Relaxed structures from a DFT study of atomic F adsorbed on Al-terminated γ-TiAl(110)

They can include metastable forms and reference structures, such as a clean host or a free molecule. Learned potentials proposed many of the starting structures, and made any amorphous part.

A slab (Al48FTi36), relaxed in rev-vdW-DF2 with the first 48 atoms held:
85
Lattice="12.1905 0 0 -4.0635 11.2331 0 0 0 22.5" pbc="T T F"
Al 0 1.404 6
Al 4.064 1.404 6
Al 8.127 1.404 6
Al 0 4.212 6
Al 4.064 4.212 6
Al 8.127 4.212 6
Al 0 7.021 6
Al 4.064 7.021 6
Al 8.127 7.021 6
Al 0 9.829 6
Al 4.064 9.829 6
Al 8.127 9.829 6
Ti 2.032 0 7.404
Ti 6.095 0 7.404
Ti 10.159 0 7.404
Ti 2.032 2.808 7.404
Ti 6.095 2.808 7.404
Ti 10.159 2.808 7.404
Ti -2.032 5.617 7.404
Ti 2.032 5.617 7.404
Ti 6.095 5.617 7.404
Ti -2.032 8.425 7.404
Ti 2.032 8.425 7.404
Ti 6.095 8.425 7.404
Al 0 1.404 8.808
Al 4.064 1.404 8.808
Al 8.127 1.404 8.808
Al 0 4.212 8.808
Al 4.064 4.212 8.808
Al 8.127 4.212 8.808
Al 0 7.021 8.808
Al 4.064 7.021 8.808
Al 8.127 7.021 8.808
Al 0 9.829 8.808
Al 4.064 9.829 8.808
Al 8.127 9.829 8.808
Ti 2.032 0 10.212
Ti 6.095 0 10.212
Ti 10.159 0 10.212
Ti 2.032 2.808 10.212
Ti 6.095 2.808 10.212
Ti 10.159 2.808 10.212
Ti -2.032 5.617 10.212
Ti 2.032 5.617 10.212
Ti 6.095 5.617 10.212
Ti -2.032 8.425 10.212
Ti 2.032 8.425 10.212
Ti 6.095 8.425 10.212
Al -0.001 1.398 11.638
Al 4.073 1.411 11.624
Al 8.118 1.412 11.625
Al 0 4.205 11.643
Al 4.064 4.213 11.635
Al 8.126 4.216 11.637
Al 0.001 7.017 11.637
Al 4.063 7.02 11.635
Al 8.127 7.029 11.644
Al 0.009 9.821 11.625
Al 4.054 9.822 11.624
Al 8.129 9.835 11.638
Ti 2.092 0 12.972
Ti 10.099 0 12.972
Ti 6.095 2.811 13.048
Ti -2.032 5.617 13.047
Ti 2.036 5.62 13.049
Ti 6.091 5.613 13.05
Ti 2.032 8.422 13.048
Ti 6.095 0 13.054
Ti 2.03 2.808 13.052
Ti 10.16 2.811 13.055
Ti -2.033 8.422 13.055
Ti 6.097 8.425 13.052
Al 4.051 1.404 14.366
Al 8.139 1.404 14.368
Al -0.001 1.453 14.412
Al -0.001 4.227 14.377
Al 4.065 4.213 14.369
Al 8.124 4.212 14.369
Al 0.003 7.021 14.37
Al 4.062 7.02 14.369
Al 8.129 7.006 14.377
Al -0.012 9.829 14.368
Al 4.076 9.829 14.366
Al 8.127 9.78 14.412
F 0.001 0 15.625

A slab (Al48FTi36), relaxed in rev-vdW-DF2 with the first 48 atoms held:
85
Lattice="12.1905 0 0 -4.0635 11.2331 0 0 0 22.5" pbc="T T F"
Al 0 1.404 6
Al 4.064 1.404 6
Al 8.127 1.404 6
Al 0 4.212 6
Al 4.064 4.212 6
Al 8.127 4.212 6
Al 0 7.021 6
Al 4.064 7.021 6
Al 8.127 7.021 6
Al 0 9.829 6
Al 4.064 9.829 6
Al 8.127 9.829 6
Ti 2.032 0 7.404
Ti 6.095 0 7.404
Ti 10.159 0 7.404
Ti 2.032 2.808 7.404
Ti 6.095 2.808 7.404
Ti 10.159 2.808 7.404
Ti -2.032 5.617 7.404
Ti 2.032 5.617 7.404
Ti 6.095 5.617 7.404
Ti -2.032 8.425 7.404
Ti 2.032 8.425 7.404
Ti 6.095 8.425 7.404
Al 0 1.404 8.808
Al 4.064 1.404 8.808
Al 8.127 1.404 8.808
Al 0 4.212 8.808
Al 4.064 4.212 8.808
Al 8.127 4.212 8.808
Al 0 7.021 8.808
Al 4.064 7.021 8.808
Al 8.127 7.021 8.808
Al 0 9.829 8.808
Al 4.064 9.829 8.808
Al 8.127 9.829 8.808
Ti 2.032 0 10.212
Ti 6.095 0 10.212
Ti 10.159 0 10.212
Ti 2.032 2.808 10.212
Ti 6.095 2.808 10.212
Ti 10.159 2.808 10.212
Ti -2.032 5.617 10.212
Ti 2.032 5.617 10.212
Ti 6.095 5.617 10.212
Ti -2.032 8.425 10.212
Ti 2.032 8.425 10.212
Ti 6.095 8.425 10.212
Al 0.026 1.406 11.647
Al 4.042 1.404 11.611
Al 0.005 4.207 11.639
Al 4.063 4.231 11.615
Al 8.127 4.193 11.649
Al 0 7.001 11.63
Al 8.125 7.01 11.639
Al 4.08 7.051 11.631
Al -0.011 9.811 11.614
Al 8.133 9.829 11.637
Al 8.126 1.403 11.67
Al 4.076 9.855 11.652
Ti 2.049 2.843 13.038
Ti 6.005 2.816 13.01
Ti 6.083 5.633 13.044
Ti 2.081 5.654 13.013
Ti -2.016 8.371 13.014
Ti 2.022 8.441 13.038
Ti -2.023 11.201 13.034
Ti 1.932 11.223 13.013
Ti 10.201 0.038 13.126
Ti 10.182 2.774 13.124
Ti 10.147 5.545 13.072
Ti 6.115 8.486 13.073
Al 0.012 7.003 14.35
Al 4.03 1.403 14.358
Al 7.872 1.4 14.363
Al 4.055 4.243 14.36
Al 8.076 4.168 14.369
Al 0.109 4.256 14.366
Al 8.136 6.997 14.363
Al 4.073 7.066 14.364
Al -0.03 9.797 14.357
Al 8.238 9.784 14.374
Al 4.035 9.882 14.363
Al 0.406 1.407 14.556
F 10.761 1.412 14.795

A slab (Al48FTi36), relaxed in rev-vdW-DF2 with the first 48 atoms held:
85
Lattice="12.1905 0 0 -4.0635 11.2331 0 0 0 22.5" pbc="T T F"
Al 0 1.404 6
Al 4.064 1.404 6
Al 8.127 1.404 6
Al 0 4.212 6
Al 4.064 4.212 6
Al 8.127 4.212 6
Al 0 7.021 6
Al 4.064 7.021 6
Al 8.127 7.021 6
Al 0 9.829 6
Al 4.064 9.829 6
Al 8.127 9.829 6
Ti 2.032 0 7.404
Ti 6.095 0 7.404
Ti 10.159 0 7.404
Ti 2.032 2.808 7.404
Ti 6.095 2.808 7.404
Ti 10.159 2.808 7.404
Ti -2.032 5.617 7.404
Ti 2.032 5.617 7.404
Ti 6.095 5.617 7.404
Ti -2.032 8.425 7.404
Ti 2.032 8.425 7.404
Ti 6.095 8.425 7.404
Al 0 1.404 8.808
Al 4.064 1.404 8.808
Al 8.127 1.404 8.808
Al 0 4.212 8.808
Al 4.064 4.212 8.808
Al 8.127 4.212 8.808
Al 0 7.021 8.808
Al 4.064 7.021 8.808
Al 8.127 7.021 8.808
Al 0 9.829 8.808
Al 4.064 9.829 8.808
Al 8.127 9.829 8.808
Ti 2.032 0 10.212
Ti 6.095 0 10.212
Ti 10.159 0 10.212
Ti 2.032 2.808 10.212
Ti 6.095 2.808 10.212
Ti 10.159 2.808 10.212
Ti -2.032 5.617 10.212
Ti 2.032 5.617 10.212
Ti 6.095 5.617 10.212
Ti -2.032 8.425 10.212
Ti 2.032 8.425 10.212
Ti 6.095 8.425 10.212
Al -0.004 1.397 11.633
Al 4.067 1.412 11.633
Al 8.127 1.404 11.633
Al -0.002 4.2 11.623
Al 4.062 4.222 11.64
Al 8.131 4.223 11.64
Al 0 7.021 11.63
Al 4.054 7.02 11.647
Al 8.137 7.021 11.647
Al 0.002 9.841 11.623
Al 4.06 9.819 11.64
Al 8.129 9.819 11.64
Ti 2.03 0.003 13.037
Ti 6.105 0.007 13.037
Ti 2.034 2.805 13.037
Ti 6.103 2.826 13.049
Ti 10.149 2.802 13.037
Ti 1.984 8.426 13.05
Ti 6.087 11.216 13.049
Ti -1.983 5.615 13.051
Ti 1.983 5.614 13.05
Ti 6.096 5.63 13.075
Ti -1.982 8.428 13.051
Ti 6.095 8.411 13.075
Al -0.004 1.392 14.359
Al 4.068 1.416 14.359
Al 8.127 1.404 14.368
Al -0.003 4.167 14.353
Al 4.046 4.222 14.368
Al 8.147 4.225 14.37
Al 4.002 7.019 14.384
Al 8.189 7.022 14.384
Al 4.044 9.816 14.37
Al 8.145 9.82 14.368
Al 0.004 9.874 14.353
Al 0 7.021 14.678
F 0.007 7.021 16.371
